Relaxed structures: P-31m Ta2N(10-10) on P4/mmm MnPt(101)

2 cells of Ta2N(10-10) on 2 of MnPt(101), with [1-210] along [1-1-1]; the film is strained by +3.6% and −3.2% in the plane and +0.6% along its normal. The learned potential PET-MAD placed the film on the substrate, for up to three pairs of terminations. DFT then relaxed up to 6 Å on each side of the interface, with the rest of the substrate held and the rest of the film rigid, and the same atoms of each slab alone.

The interface (24 Mn, 18 N, 24 Pt and 36 Ta atoms), relaxed in r2SCAN+rVV10:
102
Lattice="5.4112 0 0 -0.4904 9.639 0 0 0 40.32" pbc="T T F"
Mn 0.495 0.303 7.354
Pt 3.2 0.303 7.354
Pt 1.725 2.713 7.354
Mn 4.431 2.713 7.354
Pt 0.249 5.122 7.354
Mn 2.955 5.122 7.354
Mn 1.48 7.532 7.354
Pt 4.185 7.532 7.354
Mn 1.97 1.206 9.588
Pt 4.676 1.206 9.588
Mn 0.495 3.616 9.588
Pt 3.2 3.616 9.588
Pt 1.725 6.026 9.588
Mn 4.431 6.026 9.588
Pt 0.25 8.435 9.588
Mn 2.955 8.435 9.588
Pt 0.74 2.11 11.822
Mn 3.445 2.11 11.822
Mn 1.97 4.519 11.822
Pt 4.676 4.519 11.822
Mn 0.495 6.929 11.822
Pt 3.2 6.929 11.822
Pt 1.725 9.339 11.822
Mn 4.431 9.339 11.822
Mn 0.992 0.585 14.045
Mn 4.917 3.011 14.028
Mn 3.429 5.432 14.041
Pt 3.687 0.6 14.058
Pt 2.197 3.002 14.059
Pt 0.723 5.408 14.065
Mn 1.965 7.826 14.054
Pt 4.672 7.827 14.055
Pt 5.168 1.497 16.247
Pt 3.683 3.924 16.227
Mn 2.444 1.482 16.32
Mn 0.976 3.908 16.339
Pt 2.197 6.321 16.29
Mn 4.922 6.328 16.297
Pt 0.74 8.71 16.308
Mn 3.441 8.725 16.286
Mn 3.93 2.412 18.375
Mn 0.012 0.043 18.474
Mn 2.454 4.772 18.484
Pt 3.694 7.213 18.527
Pt 1.226 2.373 18.573
Pt 5.115 4.801 18.579
Pt 2.262 9.614 18.595
Mn 0.992 7.218 18.666
Ta 3.009 1.364 20.828
Ta 4.862 3.488 20.84
N 1.235 2.434 20.898
Ta 2.797 6.206 20.895
N 0.989 7.242 20.863
Ta 4.579 8.268 20.87
N 4.044 0.015 22.204
N 3.831 4.829 22.216
Ta 0.381 1.179 22.313
Ta 2.078 3.674 22.324
Ta 0.155 6.009 22.332
Ta 1.81 8.483 22.33
Ta 3.087 1.201 23.837
Ta 4.784 3.647 23.843
Ta 2.857 6.02 23.845
Ta 4.525 8.47 23.837
N 1.231 2.423 23.853
N 0.986 7.245 23.859
Ta 0.378 1.203 25.388
N 3.936 2.423 25.371
Ta 2.079 3.644 25.392
Ta 0.141 6.027 25.393
N 3.692 7.247 25.379
Ta 1.83 8.465 25.394
N 1.354 0.016 26.909
Ta 3.079 1.219 26.91
Ta 4.793 3.631 26.908
N 1.108 4.835 26.909
Ta 2.834 6.038 26.91
Ta 4.547 8.451 26.908
Ta 0.391 1.204 28.44
N 3.937 2.425 28.438
Ta 2.073 3.645 28.443
Ta 0.146 6.024 28.44
N 3.692 7.244 28.438
Ta 1.828 8.464 28.443
Ta 3.108 1.197 29.961
N 1.232 2.424 29.979
Ta 4.766 3.651 29.964
Ta 2.863 6.016 29.961
N 0.986 7.244 29.979
Ta 4.521 8.471 29.964
Ta 0.36 1.201 31.5
Ta 2.105 3.644 31.504
Ta 0.115 6.02 31.5
Ta 1.86 8.463 31.504
N 4.062 0.015 31.592
N 3.817 4.834 31.592
Ta 3.005 1.425 32.873
Ta 4.874 3.421 32.879
Ta 2.759 6.245 32.873
Ta 4.629 8.241 32.879
N 1.23 2.421 33.048
N 0.985 7.24 33.048

The strained slab of P-31m Ta2N(10-10) alone (18 N and 36 Ta atoms), relaxed in r2SCAN+rVV10:
54
Lattice="5.4112 0 0 -0.4904 9.639 0 0 0 25.6" pbc="T T F"
N 1.214 2.402 6.699
N 0.969 7.222 6.699
Ta 2.964 1.374 6.853
Ta 4.875 3.429 6.853
Ta 2.719 6.194 6.853
Ta 4.63 8.249 6.853
N 3.797 4.812 8.121
N 3.552 9.631 8.12
Ta 0.353 1.177 8.194
Ta 2.075 3.626 8.194
Ta 0.108 5.997 8.194
Ta 1.83 8.446 8.194
Ta 3.082 1.181 9.726
N 1.214 2.402 9.743
Ta 4.757 3.623 9.725
Ta 2.837 6.001 9.726
N 0.969 7.222 9.743
Ta 4.512 8.443 9.725
Ta 0.372 1.18 11.275
N 3.92 2.402 11.274
Ta 2.056 3.624 11.276
Ta 0.127 6 11.275
N 3.674 7.221 11.274
Ta 1.811 8.444 11.276
Ta 3.063 1.196 12.802
Ta 4.776 3.608 12.8
N 1.092 4.813 12.8
Ta 2.818 6.016 12.802
Ta 4.531 8.428 12.8
N 0.847 9.632 12.8
Ta 0.375 1.181 14.331
N 3.92 2.402 14.329
Ta 2.056 3.622 14.334
Ta 0.13 6.001 14.331
N 3.675 7.222 14.329
Ta 1.811 8.442 14.334
Ta 3.091 1.174 15.852
N 1.215 2.402 15.87
Ta 4.75 3.628 15.856
Ta 2.846 5.994 15.852
N 0.97 7.221 15.87
Ta 4.505 8.448 15.856
Ta 0.344 1.178 17.391
Ta 2.089 3.621 17.396
Ta 0.099 5.998 17.391
Ta 1.844 8.44 17.396
N 3.8 4.811 17.484
N 3.555 9.631 17.484
Ta 2.988 1.403 18.764
Ta 4.858 3.399 18.771
Ta 2.743 6.222 18.764
Ta 4.613 8.218 18.771
N 1.213 2.398 18.939
N 0.968 7.217 18.939
